Relaxed structures from a DFT study of the I2 stacking fault on (0001) in a random wurtzite Ga0.833Sc0.167N alloy

They can include metastable forms and reference structures, such as a clean host or a free molecule. Learned potentials proposed many of the starting structures, and made any amorphous part.

The alloy (Ga60N72Sc12), relaxed in r2SCAN:
144
Lattice="9.7253 -5.6149 0 0 11.2298 0 -1.6209 -0.9358 15.668" pbc="T T T"
Sc 4.925 -2.797 0.302
Ga 8.14 -2.804 0.322
Ga -0.008 0.048 0.3
Ga 6.481 0.028 0.32
Ga 3.22 0.055 0.309
Ga 1.61 2.811 0.324
Ga 4.835 2.785 0.32
Ga 8.082 2.773 0.278
Ga -0.02 5.585 0.334
Ga 3.266 5.577 0.343
Ga 6.527 5.613 0.289
Sc 1.629 8.404 0.282
N 8.114 2.712 2.223
N 6.51 5.741 2.241
N 8.106 -2.758 2.29
N 3.204 -0.029 2.28
N 6.478 -0.016 2.285
N -0.014 0.101 2.254
N 4.759 2.724 2.299
N 1.586 2.808 2.286
N 0.003 5.599 2.303
N 1.72 8.374 2.345
N 4.887 -2.767 2.381
N 3.266 5.6 2.356
Ga 8.118 -4.603 2.923
Ga 1.613 0.95 2.918
Ga 4.83 0.857 2.907
Ga 8.094 0.902 2.922
Ga -0.009 3.749 2.938
Ga 3.187 3.7 2.923
Sc 6.474 3.763 2.868
Ga 1.607 6.536 2.949
Ga 4.907 6.603 2.936
Ga 3.27 -1.877 2.978
Ga 6.505 -1.856 2.97
Sc 0.018 9.365 2.954
N 8.151 -4.647 4.896
N 3.24 -1.897 4.94
N 6.516 -1.873 4.932
N 4.853 0.767 4.851
N 1.611 0.899 4.882
N 8.06 0.949 4.894
N -0.033 3.748 4.899
N 3.146 3.662 4.88
N 6.588 3.801 4.921
N 1.482 6.613 4.913
N 4.995 6.614 4.883
N -0.009 9.382 5.013
Sc 3.24 5.648 5.441
Ga 3.221 -0.032 5.537
Ga 6.484 -0.027 5.541
Sc 4.895 2.735 5.48
Ga 1.548 2.759 5.512
Ga -0.074 5.613 5.537
Ga 6.557 5.648 5.54
Ga 4.893 -2.785 5.552
Ga 8.108 -2.81 5.559
Ga 0 0.015 5.564
Ga 8.128 2.804 5.586
Ga 1.6 8.456 5.565
N 4.855 -2.791 7.537
N 8.072 -2.835 7.533
N -0.016 0.008 7.518
N 3.233 0.042 7.501
N 6.469 -0.002 7.505
N 1.514 2.743 7.452
N 4.961 2.744 7.537
N 8.127 2.786 7.548
N -0.105 5.571 7.493
N 6.51 5.599 7.499
N 3.298 5.662 7.504
N 1.617 8.534 7.509
Ga 8.101 -4.707 8.148
Ga 6.479 -1.853 8.12
Ga 3.224 -1.81 8.132
Ga 1.586 0.927 8.149
Ga -0.029 3.721 8.111
Sc 3.242 3.7 8.139
Ga 4.911 6.543 8.131
Ga -0.01 9.392 8.145
Ga 4.869 0.913 8.162
Ga 8.063 0.922 8.174
Ga 6.516 3.729 8.156
Sc 1.597 6.585 8.192
N 8.102 -4.78 10.089
N 3.137 -1.775 10.081
N 6.486 -1.785 10.054
N 4.835 0.944 10.118
N 1.594 0.97 10.116
N 6.487 3.705 10.119
N 0.128 3.794 10.056
N 4.902 6.442 10.081
N -0.013 9.37 10.106
N 8.099 0.945 10.164
N 3.268 3.699 10.21
N 1.666 6.584 10.313
Sc 4.82 -2.802 10.718
Sc 8.145 -2.798 10.726
Ga 6.431 0.013 10.741
Ga 8.114 2.841 10.749
Ga 0.012 5.597 10.749
Ga 0.002 -0.004 10.752
Ga 3.202 0.051 10.753
Ga 1.647 2.816 10.797
Ga 4.888 2.788 10.787
Ga 3.317 5.55 10.78
Ga 6.507 5.551 10.751
Ga 1.593 8.51 10.781
N 6.322 -0.093 12.683
N 3.207 0.047 12.713
N -0.001 0.073 12.71
N 8.128 2.922 12.699
N -0.029 5.482 12.677
N 3.415 5.516 12.718
N 6.531 5.613 12.712
N 1.608 8.576 12.726
N 4.821 -2.831 12.807
N 8.082 -2.808 12.812
N 1.633 2.812 12.763
N 4.908 2.776 12.753
Sc 1.675 6.525 13.195
Sc 8.031 0.909 13.266
Ga 8.108 -4.669 13.379
Ga 6.439 -1.904 13.406
Ga 3.23 -1.796 13.376
Ga 4.815 0.921 13.369
Ga 1.607 0.956 13.374
Ga -0.001 3.7 13.418
Ga 3.291 3.7 13.388
Ga 6.501 3.765 13.367
Ga 4.938 6.52 13.367
Ga -0.006 9.461 13.355
N 8.115 -4.655 15.338
N -0.01 -1.765 15.312
N 3.223 -1.75 15.327
N 4.83 0.941 15.337
N 8.023 0.861 15.336
N 1.598 0.97 15.341
N 6.509 3.721 15.34
N 1.669 6.448 15.288
N 4.994 6.496 15.307
N 6.462 -1.876 15.37
N 0.004 3.738 15.386
N 3.27 3.716 15.374

The alloy (Ga60N72Sc12), relaxed in r2SCAN:
144
Lattice="9.7253 -5.6149 0 0 11.2298 0 0 1.8716 15.6753" pbc="T T T"
Ga 8.151 -2.802 0.291
Sc 3.227 -0.023 0.27
Sc 6.532 0.006 0.311
Ga 8.096 2.832 0.322
Ga 1.613 2.852 0.295
Ga 4.843 2.853 0.3
Ga 0.033 5.615 0.332
Ga 3.238 5.62 0.323
Ga 6.457 5.588 0.316
Ga 9.702 5.573 0.266
Ga 1.601 8.397 0.335
Ga 4.882 8.38 0.358
N 8.137 -2.681 2.243
N 0.019 11.129 2.211
N 3.341 -0.051 2.333
N 4.825 2.776 2.274
N 8.09 2.793 2.286
N 1.61 2.906 2.25
N 6.381 5.53 2.296
N 3.21 5.611 2.287
N 0.003 5.658 2.298
N 1.625 8.416 2.306
N 6.508 0.04 2.386
N 4.893 8.413 2.368
Ga 6.537 -1.819 2.943
Ga 6.447 3.665 2.908
Ga 9.711 3.709 2.92
Ga 0.019 3.816 2.929
Ga 3.236 3.755 2.917
Ga 4.81 6.506 2.923
Ga 1.615 6.558 2.933
Sc 8.1 6.567 2.861
Sc 1.64 0.942 2.952
Ga 4.889 0.931 2.977
Ga 8.128 0.952 2.971
Ga 3.23 9.346 2.952
N 6.622 -1.805 4.886
N 4.862 0.911 4.938
N 8.139 0.936 4.935
N 6.472 3.576 4.851
N 3.233 3.705 4.882
N 0.05 3.775 4.901
N 9.677 3.759 4.891
N 4.769 6.467 4.88
N 1.589 6.556 4.895
N 8.211 6.61 4.915
N 3.104 9.424 4.915
N 1.612 0.962 5.01
Sc 4.865 8.456 5.43
Ga 8.181 -2.774 5.541
Ga 4.842 2.777 5.54
Ga 8.104 2.782 5.541
Sc 6.519 5.543 5.481
Ga 3.17 5.565 5.513
Ga 1.544 8.421 5.53
Ga 3.222 0.038 5.564
Ga 6.516 0.025 5.555
Ga 1.623 2.823 5.567
Ga 0.006 5.613 5.561
Ga 0.024 11.228 5.584
N 8.131 -2.823 7.499
N 6.476 0.017 7.541
N 9.693 -0.029 7.54
N 3.237 0.118 7.507
N 1.605 2.816 7.521
N 8.087 2.807 7.504
N 4.854 2.85 7.504
N 3.134 5.55 7.455
N 6.582 5.55 7.539
N 1.51 8.377 7.482
N 4.924 8.469 7.489
N 0.021 11.21 7.545
Ga 6.53 -1.882 8.13
Ga 1.609 0.97 8.145
Ga 4.844 0.999 8.134
Ga 8.1 0.959 8.121
Ga 1.592 6.534 8.11
Sc 4.863 6.514 8.135
Ga 9.721 -1.904 8.152
Ga 3.208 3.733 8.154
Ga 6.49 3.72 8.167
Ga 9.684 3.73 8.169
Ga 8.136 6.54 8.155
Sc 3.217 9.391 8.165
N 6.516 -1.982 10.081
N 9.721 -1.985 10.097
N 1.603 0.943 10.105
N 4.757 1.03 10.082
N 8.109 1.033 10.057
N 3.216 3.772 10.124
N 6.456 3.753 10.126
N 8.101 6.521 10.115
N 1.75 6.615 10.055
N 4.883 6.527 10.206
N -0.001 9.369 10.153
N 3.283 9.392 10.273
Sc 6.448 0.003 10.704
Ga 8.066 2.832 10.749
Sc 0.046 5.62 10.7
Ga 9.722 5.644 10.736
Ga 8.115 -2.867 10.767
Ga 3.212 0.073 10.764
Ga 1.622 2.791 10.761
Ga 4.826 2.849 10.765
Ga 3.267 5.629 10.779
Ga 6.5 5.606 10.771
Ga 1.641 8.422 10.756
Ga 4.918 8.379 10.79
N 8.127 -2.799 12.741
N 3.231 0.137 12.702
N 7.976 2.735 12.699
N 1.625 2.845 12.728
N 4.842 2.826 12.739
N 3.255 5.62 12.735
N 6.508 5.601 12.729
N 9.713 5.724 12.678
N 1.608 8.319 12.693
N 5.002 8.36 12.739
N 6.484 -0.036 12.789
N 0.013 5.589 12.778
Ga 1.594 0.984 13.337
Sc 9.674 3.743 13.326
Sc 3.283 9.366 13.301
Ga 6.532 -1.89 13.417
Ga 4.877 0.949 13.356
Ga 8.112 0.896 13.366
Ga 0.01 3.736 13.383
Ga 3.235 3.772 13.359
Ga 6.446 3.756 13.36
Ga 1.628 6.513 13.39
Ga 4.894 6.524 13.367
Ga 8.093 6.575 13.364
N 4.891 0.832 15.306
N 8.221 0.896 15.312
N 3.232 3.839 15.314
N 6.466 3.846 15.317
N 1.635 6.578 15.346
N 4.847 6.575 15.339
N 8.073 6.554 15.334
N 1.525 12.09 15.288
N 6.514 -1.896 15.398
N 0.022 3.715 15.353
N 9.704 3.733 15.418
N 3.246 9.356 15.42

The alloy (Ga60N72Sc12), relaxed in r2SCAN:
144
Lattice="9.7253 -5.6149 0 0 11.2298 0 1.6209 -0.9358 15.6689" pbc="T T T"
Sc 8.167 -2.801 0.312
Ga 0.039 0 0.292
Ga 9.728 0.023 0.335
Ga 3.231 0.058 0.297
Ga 6.467 0.054 0.315
Ga 1.65 2.809 0.316
Ga 4.848 2.812 0.316
Ga 8.071 2.789 0.341
Ga 3.228 5.593 0.31
Ga 6.499 5.562 0.349
Ga 1.618 8.39 0.278
Sc 4.867 8.405 0.27
N 9.75 -5.491 2.243
N 1.657 8.332 2.228
N 4.968 -2.857 2.332
N 6.448 -0.026 2.285
N 9.723 -0.021 2.296
N 3.228 0.109 2.25
N 7.995 2.731 2.317
N 4.826 2.811 2.281
N 1.619 2.855 2.285
N 3.248 5.6 2.286
N 8.13 -2.77 2.387
N 6.504 5.599 2.358
Ga 8.148 -4.632 2.94
Ga 8.075 0.858 2.911
Ga 1.633 1.012 2.923
Ga 4.856 0.954 2.917
Ga 6.423 3.703 2.932
Ga 3.23 3.751 2.93
Sc 9.727 3.758 2.864
Ga 1.618 6.52 2.918
Ga 4.847 6.538 2.944
Sc 3.275 -1.855 2.954
Ga 6.514 -1.876 2.978
Ga 9.748 -1.859 2.976
N 8.237 -4.618 4.885
N 6.483 -1.897 4.94
N 9.758 -1.875 4.937
N 8.096 0.768 4.854
N 4.853 0.9 4.882
N 1.667 0.968 4.897
N 3.206 3.748 4.893
N 6.383 3.665 4.887
N 9.833 3.803 4.916
N 1.577 6.564 4.891
N 4.723 6.616 4.907
N 3.236 -1.845 5.013
Sc 6.479 5.651 5.443
Ga 9.799 -5.582 5.541
Ga 6.463 -0.031 5.538
Ga 9.727 -0.027 5.54
Sc 8.138 2.738 5.474
Ga 4.786 2.759 5.513
Ga 3.167 5.613 5.532
Ga 4.843 -2.773 5.565
Ga 8.135 -2.786 5.554
Ga 3.242 0.017 5.565
Ga 1.625 2.804 5.561
Ga 1.647 8.42 5.58
N 8.097 -2.792 7.539
N 4.86 -2.696 7.509
N 3.226 0.008 7.519
N 6.476 0.042 7.501
N 9.71 -0.002 7.504
N 4.754 2.743 7.452
N 8.204 2.745 7.533
N 1.587 2.778 7.537
N 3.136 5.57 7.487
N 9.751 5.599 7.502
N 6.539 5.664 7.505
N 1.643 8.403 7.541
Ga 8.152 -4.687 8.134
Ga 9.719 -1.851 8.123
Ga 3.231 -1.84 8.141
Ga 6.467 -1.81 8.132
Ga 4.829 0.926 8.149
Ga 3.211 3.721 8.11
Sc 6.484 3.7 8.135
Ga 1.617 0.906 8.152
Ga 8.112 0.915 8.16
Ga 9.758 3.728 8.155
Ga 1.579 6.54 8.166
Sc 4.836 6.584 8.189
N 6.383 -1.777 10.08
N 9.725 -1.779 10.06
N 1.621 0.827 10.096
N 8.079 0.949 10.116
N 4.839 0.967 10.115
N 9.729 3.704 10.12
N 3.367 3.794 10.054
N 8.14 6.442 10.087
N 1.616 6.566 10.149
N 3.228 9.363 10.101
N 6.509 3.702 10.208
N 4.897 6.582 10.307
Sc 8.064 -2.803 10.726
Ga 3.252 -0.017 10.749
Ga 9.682 0.027 10.739
Sc 1.658 2.814 10.721
Ga 3.24 5.599 10.743
Ga 4.837 -2.722 10.774
Ga 6.451 0.051 10.752
Ga 4.887 2.816 10.79
Ga 8.129 2.792 10.788
Ga 9.746 5.546 10.756
Ga 6.546 5.554 10.776
Ga 1.629 8.453 10.753
N 9.767 -5.625 12.722
N 4.861 -2.658 12.716
N 9.584 -0.062 12.68
N 3.263 0.041 12.706
N 6.464 0.046 12.713
N 3.181 5.48 12.67
N 6.624 5.525 12.716
N 1.641 8.537 12.705
N 8.073 -2.838 12.819
N 1.591 2.791 12.806
N 4.869 2.811 12.755
N 8.145 2.787 12.757
Sc 4.875 6.53 13.193
Sc 1.557 6.546 13.323
Ga 9.686 -1.875 13.387
Ga 3.248 -1.8 13.369
Ga 6.479 -1.798 13.375
Ga 1.65 0.919 13.355
Ga 8.066 0.933 13.374
Ga 4.86 0.955 13.365
Ga 3.228 3.693 13.403
Ga 6.523 3.708 13.384
Ga 9.738 3.762 13.39
Ga 8.159 6.499 13.368
N 3.263 -1.884 15.341
N 6.472 -1.757 15.325
N 9.712 -1.756 15.338
N 1.741 0.88 15.298
N 4.868 0.97 15.325
N 8.082 0.968 15.344
N 8.155 6.43 15.314
N 4.788 6.479 15.289
N 11.314 0.946 15.412
N 3.228 3.734 15.364
N 6.487 3.731 15.362
N 9.748 3.72 15.375

The alloy (Ga60N72Sc12), relaxed in r2SCAN:
144
Lattice="9.7253 -5.6149 0 0 11.2298 0 0 -1.8716 15.6687" pbc="T T T"
Sc 6.524 -1.881 0.211
Sc 3.219 -1.841 0.229
Ga 8.118 -4.715 0.318
Ga 8.125 0.945 0.32
Ga 1.601 0.981 0.317
Ga 4.866 0.999 0.316
Ga 0.03 3.744 0.317
Ga 3.237 3.738 0.312
Ga 6.459 3.757 0.292
Ga 9.708 3.797 0.283
Ga 1.616 6.502 0.303
Ga 4.85 6.478 0.315
N 0.038 9.482 2.224
N 8.121 -4.672 2.278
N 6.5 -1.928 2.311
N 9.721 -1.911 2.288
N 3.348 -1.822 2.307
N 8.088 0.832 2.272
N 4.884 0.949 2.28
N 1.652 0.962 2.285
N 3.22 3.736 2.282
N 6.379 3.808 2.258
N 1.593 6.443 2.253
N 4.84 6.541 2.299
Ga 4.894 -2.823 2.945
Ga 8.113 -2.825 2.941
Ga 6.472 -0.073 2.904
Ga 9.706 -0.058 2.917
Ga 3.273 0.022 2.925
Ga 0.029 0.058 2.925
Ga 1.616 2.812 2.927
Ga 4.822 2.809 2.904
Sc 8.106 2.835 2.869
Ga 3.209 5.596 2.915
Ga 6.493 5.655 2.902
Sc 1.655 8.417 2.937
N 4.865 -2.845 4.919
N 8.131 -2.818 4.915
N 6.474 -0.142 4.857
N 0.05 0.033 4.898
N 3.241 -0.022 4.889
N 9.681 0.011 4.893
N 1.592 2.817 4.892
N 4.783 2.758 4.872
N 8.204 2.866 4.93
N 3.116 5.682 4.89
N 6.603 5.678 4.861
N 1.616 8.445 5.006
Ga 4.848 -0.974 5.528
Ga 8.101 -0.968 5.53
Ga 3.183 1.839 5.506
Sc 6.517 1.813 5.516
Ga 1.553 4.685 5.526
Sc 4.861 4.731 5.483
Ga 8.172 4.718 5.533
Ga 6.513 -3.725 5.55
Ga 1.629 -0.92 5.559
Ga 0.005 1.873 5.554
Ga 0.026 7.485 5.584
Ga 3.225 7.522 5.566
N 3.139 1.81 7.449
N 9.693 -3.769 7.535
N 6.476 -3.728 7.536
N 1.606 -0.93 7.515
N 4.858 -0.904 7.5
N 8.09 -0.941 7.498
N 1.521 4.639 7.483
N 4.916 4.734 7.536
N 8.124 4.667 7.497
N 0.023 7.468 7.546
N 3.24 7.599 7.511
N 6.578 1.811 7.563
Ga 9.721 -5.646 8.14
Ga 4.849 -2.752 8.144
Ga 8.096 -2.788 8.123
Ga 3.21 -0.011 8.139
Ga 1.595 2.79 8.102
Ga 6.535 5.616 8.147
Ga 1.613 8.456 8.147
Ga 6.492 -0.029 8.162
Ga 9.685 -0.015 8.161
Sc 4.857 2.767 8.154
Ga 8.139 2.799 8.159
Sc 3.209 5.655 8.206
N 1.752 2.864 10.049
N 9.721 -5.727 10.083
N 4.764 -2.723 10.102
N 8.096 -2.719 10.062
N 3.218 0.027 10.107
N 6.461 0.006 10.117
N 9.723 0.01 10.147
N 8.107 2.773 10.12
N 6.519 5.517 10.097
N 1.611 8.429 10.113
N 4.886 2.766 10.217
N 3.276 5.651 10.32
Ga 1.624 -0.942 10.75
Ga 8.066 -0.912 10.743
Sc 0.043 1.873 10.697
Ga 0.004 7.513 10.744
Sc 6.448 -3.739 10.765
Ga 4.828 -0.884 10.751
Ga 3.265 1.873 10.784
Ga 6.508 1.85 10.781
Ga 4.925 4.621 10.779
Ga 8.124 4.617 10.76
Ga 1.624 4.664 10.756
Ga 3.211 7.568 10.801
N 7.976 -1.004 12.686
N 1.619 -0.866 12.71
N 4.843 -0.883 12.712
N 6.52 1.838 12.744
N 3.25 1.857 12.741
N 1.578 4.542 12.686
N 5.007 4.577 12.712
N 8.137 4.676 12.724
N 0.005 7.595 12.689
N 9.719 -3.771 12.774
N 3.223 7.632 12.762
N 6.469 -3.779 12.873
Sc 3.278 5.577 13.23
Sc 9.676 -0.003 13.334
Ga 1.582 8.528 13.347
Ga 9.722 -5.616 13.388
Ga 8.121 -2.82 13.375
Ga 4.861 -2.72 13.364
Ga 3.233 0.012 13.379
Ga 6.456 -0.01 13.378
Ga 1.621 2.742 13.391
Ga 4.894 2.754 13.364
Ga 8.102 2.827 13.366
Ga 6.526 5.541 13.396
N 4.874 -2.667 15.289
N 8.237 -2.736 15.312
N 3.229 0.017 15.345
N 6.501 0.019 15.349
N 1.634 2.774 15.342
N 4.845 2.76 15.325
N 8.079 2.796 15.328
N 3.245 5.508 15.326
N 6.481 5.466 15.336
N 1.509 8.529 15.286
N 9.704 -5.601 15.353
N 0.015 5.649 15.419

The alloy (Ga60N72Sc12), relaxed in r2SCAN:
144
Lattice="9.7253 -5.6149 0 0 11.2298 0 1.6209 0.9358 15.6668" pbc="T T T"
Sc 6.506 -1.871 0.243
Sc 3.179 9.336 0.214
Ga 1.603 1.007 0.271
Ga 4.892 1.011 0.302
Ga 8.137 0.953 0.327
Ga 3.261 3.738 0.318
Ga 6.5 3.734 0.305
Ga 9.695 3.737 0.314
Ga 0.032 3.754 0.31
Ga 1.627 6.506 0.327
Ga 4.851 6.473 0.301
Ga 8.086 6.531 0.306
N 1.656 1.062 2.211
N 9.736 -1.855 2.276
N 8.118 0.895 2.283
N 4.983 1.006 2.254
N 9.713 3.652 2.273
N 3.276 3.764 2.287
N 6.512 3.75 2.273
N 1.617 6.509 2.299
N 4.838 6.539 2.28
N 8.001 6.615 2.268
N 3.202 9.275 2.291
N 6.456 -1.867 2.358
Ga 8.113 -2.764 2.917
Sc 3.287 0.022 2.924
Ga 6.512 0.001 2.942
Ga 9.73 -0.011 2.934
Ga 8.098 2.745 2.901
Ga 4.899 2.835 2.917
Ga 1.647 2.869 2.918
Ga 3.235 5.615 2.928
Ga 6.442 5.612 2.899
Sc 9.732 5.648 2.876
Ga 1.597 8.366 2.931
Ga 4.822 8.405 2.931
N 8.229 -2.746 4.872
N 6.481 -0.022 4.915
N 9.741 -0.008 4.909
N 8.095 2.663 4.852
N 1.668 2.839 4.893
N 4.86 2.781 4.882
N 3.209 5.622 4.894
N 6.404 5.559 4.869
N 9.828 5.673 4.936
N 1.571 8.429 4.903
N 4.733 8.482 4.908
N 3.24 0.029 4.997
Ga 9.796 -3.704 5.539
Ga 8.126 -0.916 5.548
Ga 6.468 1.84 5.532
Ga 9.718 1.839 5.534
Ga 4.801 4.644 5.504
Sc 8.14 4.619 5.514
Ga 1.619 4.68 5.549
Ga 3.17 7.488 5.533
Sc 6.483 7.533 5.481
Ga 4.844 -0.9 5.562
Ga 3.248 1.889 5.559
Ga 1.652 10.293 5.58
N 4.758 4.615 7.447
N 9.746 -3.754 7.501
N 8.093 -0.919 7.534
N 4.861 -0.822 7.508
N 3.226 1.879 7.515
N 6.477 1.907 7.503
N 9.708 1.865 7.501
N 1.585 4.653 7.53
N 3.14 7.444 7.489
N 6.537 7.539 7.535
N 1.647 10.276 7.544
N 8.2 4.617 7.561
Ga 8.155 -2.806 8.145
Ga 3.235 0.035 8.148
Ga 9.715 0.017 8.122
Ga 6.467 0.057 8.144
Ga 1.617 2.779 8.143
Ga 4.83 2.797 8.143
Ga 3.213 5.594 8.1
Ga 8.112 2.779 8.164
Sc 6.477 5.572 8.15
Ga 9.762 5.606 8.156
Ga 1.579 8.409 8.161
Sc 4.83 8.463 8.204
N 3.373 5.667 10.045
N 8.141 -2.904 10.095
N 3.231 0.008 10.114
N 6.381 0.084 10.101
N 9.718 0.085 10.06
N 1.618 2.698 10.088
N 4.838 2.833 10.112
N 8.082 2.812 10.118
N 9.729 5.581 10.117
N 1.618 8.433 10.146
N 6.509 5.57 10.212
N 4.898 8.46 10.323
Ga 9.688 1.892 10.739
Sc 1.665 4.683 10.705
Ga 3.244 7.467 10.747
Ga 1.625 10.321 10.744
Ga 9.744 -3.807 10.758
Ga 4.83 -0.853 10.807
Sc 8.067 -0.929 10.764
Ga 3.244 1.864 10.756
Ga 6.45 1.92 10.753
Ga 4.887 4.683 10.785
Ga 8.132 4.658 10.78
Ga 6.549 7.424 10.773
N 9.754 -3.746 12.723
N 9.601 1.797 12.679
N 3.238 1.94 12.719
N 6.468 1.919 12.713
N 8.15 4.646 12.741
N 4.877 4.67 12.742
N 3.199 7.342 12.674
N 6.634 7.376 12.705
N 1.625 10.403 12.688
N 4.836 -0.79 12.772
N 1.615 4.66 12.783
N 8.082 -0.963 12.871
Sc 4.901 8.373 13.206
Sc 1.576 8.414 13.319
Ga 8.142 -2.872 13.385
Ga 9.735 -0.011 13.386
Ga 3.192 0.102 13.362
Ga 6.473 0.085 13.381
Ga 1.61 2.812 13.381
Ga 4.862 2.823 13.368
Ga 8.087 2.796 13.366
Ga 3.248 5.554 13.401
Ga 6.528 5.557 13.371
Ga 9.729 5.635 13.373
N 11.307 -2.784 15.341
N 3.104 0.097 15.312
N 6.464 0.13 15.317
N 9.843 0.07 15.327
N 4.868 2.832 15.326
N 8.146 2.821 15.326
N 6.499 5.555 15.339
N 9.719 5.605 15.342
N 4.865 8.279 15.291
N 8.086 8.294 15.319
N 3.269 5.585 15.358
N 1.651 8.426 15.396

The alloy (Ga60N72Sc12), relaxed in r2SCAN:
144
Lattice="9.7253 -5.6149 0 0 11.2298 0 -1.6209 0.9358 15.6703" pbc="T T T"
Sc 6.513 -1.873 0.21
Ga 8.13 -4.69 0.273
Ga 1.627 0.989 0.295
Ga 4.862 0.977 0.311
Ga 8.126 0.954 0.339
Ga 3.259 3.736 0.309
Ga 6.487 3.707 0.289
Ga 9.684 3.738 0.307
Ga 0.043 3.756 0.316
Ga 1.615 6.522 0.32
Ga 4.832 6.493 0.284
Sc 3.177 9.361 0.277
N 8.145 -4.567 2.214
N 1.744 1.002 2.248
N 6.479 3.641 2.248
N 6.494 -1.855 2.313
N 4.88 0.902 2.271
N 8.094 0.903 2.301
N 0.033 3.762 2.287
N 3.27 3.75 2.275
N 1.594 6.542 2.294
N 4.757 6.608 2.258
N -0.033 9.276 2.259
N 3.21 9.363 2.381
Ga 4.87 -2.771 2.925
Ga 8.129 -2.753 2.924
Sc 0.052 0.018 2.919
Ga 3.276 0.006 2.944
Ga 6.486 -0.01 2.942
Ga 4.861 2.749 2.895
Ga 1.658 2.832 2.914
Ga 8.086 2.758 2.921
Ga -0.011 5.615 2.928
Ga 3.2 5.612 2.902
Sc 6.488 5.638 2.864
Ga 1.575 8.405 2.939
N 4.857 2.669 4.847
N 4.98 -2.753 4.883
N 8.155 -2.78 4.899
N 3.243 -0.017 4.916
N 6.499 -0.003 4.916
N 1.621 2.781 4.88
N 8.059 2.821 4.894
N -0.036 5.622 4.893
N 3.16 5.561 4.871
N 6.585 5.672 4.927
N 1.482 8.487 4.908
N 0 0.028 4.992
Ga 6.553 -3.707 5.539
Ga 4.886 -0.917 5.55
Ga 8.101 -0.937 5.549
Ga 3.23 1.845 5.531
Ga 6.479 1.845 5.532
Ga 1.558 4.644 5.502
Sc 4.897 4.623 5.516
Ga -0.076 7.488 5.534
Sc 3.233 7.534 5.485
Ga 1.604 -0.896 5.561
Ga 0.009 1.888 5.559
Ga 8.135 4.681 5.577
N 1.516 4.616 7.446
N 6.504 -3.756 7.502
N 8.067 -0.962 7.531
N 4.851 -0.919 7.534
N 1.62 -0.82 7.506
N -0.015 1.879 7.514
N 3.237 1.909 7.501
N 6.467 1.868 7.5
N 8.129 4.663 7.542
N -0.104 7.444 7.488
N 3.293 7.539 7.538
N 4.957 4.62 7.563
Ga 4.912 -2.807 8.146
Ga 8.1 -2.837 8.143
Ga -0.008 0.035 8.144
Ga 6.473 0.019 8.121
Ga 3.227 0.058 8.141
Ga 1.588 2.798 8.141
Ga -0.03 5.594 8.1
Ga 4.871 2.781 8.164
Ga 8.062 2.796 8.162
Sc 3.234 5.572 8.154
Ga 6.52 5.606 8.159
Sc 1.586 8.464 8.203
N 0.132 5.668 10.046
N 8.103 -2.918 10.087
N -0.012 0.007 10.108
N 3.142 0.083 10.098
N 6.476 0.085 10.059
N 1.597 2.834 10.11
N 4.84 2.813 10.119
N 8.102 2.818 10.147
N 6.487 5.581 10.121
N 4.9 8.326 10.099
N 3.267 5.571 10.217
N 1.656 8.459 10.318
Sc 8.148 -0.931 10.703
Ga 6.446 1.892 10.738
Ga 8.11 4.707 10.745
Ga 0.004 7.469 10.75
Ga 1.588 -0.852 10.797
Sc 4.826 -0.928 10.768
Ga 0.004 1.862 10.753
Ga 3.208 1.919 10.75
Ga 1.645 4.682 10.787
Ga 4.889 4.657 10.783
Ga 3.305 7.427 10.776
Ga 6.505 7.424 10.761
N 6.519 -3.746 12.727
N 6.358 1.797 12.679
N 0.002 1.934 12.714
N 3.223 1.914 12.709
N 4.905 4.64 12.747
N 1.634 4.669 12.745
N 8.11 4.788 12.69
N -0.04 7.348 12.677
N 3.387 7.381 12.711
N 8.103 -0.953 12.782
N 1.593 -0.787 12.753
N 4.845 -0.964 12.879
Sc 1.656 8.39 13.215
Sc 8.056 2.799 13.32
Ga 8.111 -2.802 13.377
Ga 6.501 -0.009 13.388
Ga -0.044 0.098 13.365
Ga 3.224 0.078 13.375
Ga 1.62 2.82 13.368
Ga 4.837 2.784 13.369
Ga 0.009 5.559 13.403
Ga 3.285 5.56 13.371
Ga 6.487 5.631 13.372
Ga 4.904 8.354 13.385
N 8.106 -2.78 15.336
N -0.135 0.089 15.316
N 3.209 0.11 15.306
N 6.614 0.073 15.331
N 1.627 2.828 15.327
N 4.879 2.792 15.332
N 3.253 5.563 15.34
N 6.467 5.599 15.34
N 1.606 8.318 15.301
N 4.855 8.283 15.321
N 8.116 2.813 15.396
N 0.031 5.597 15.361
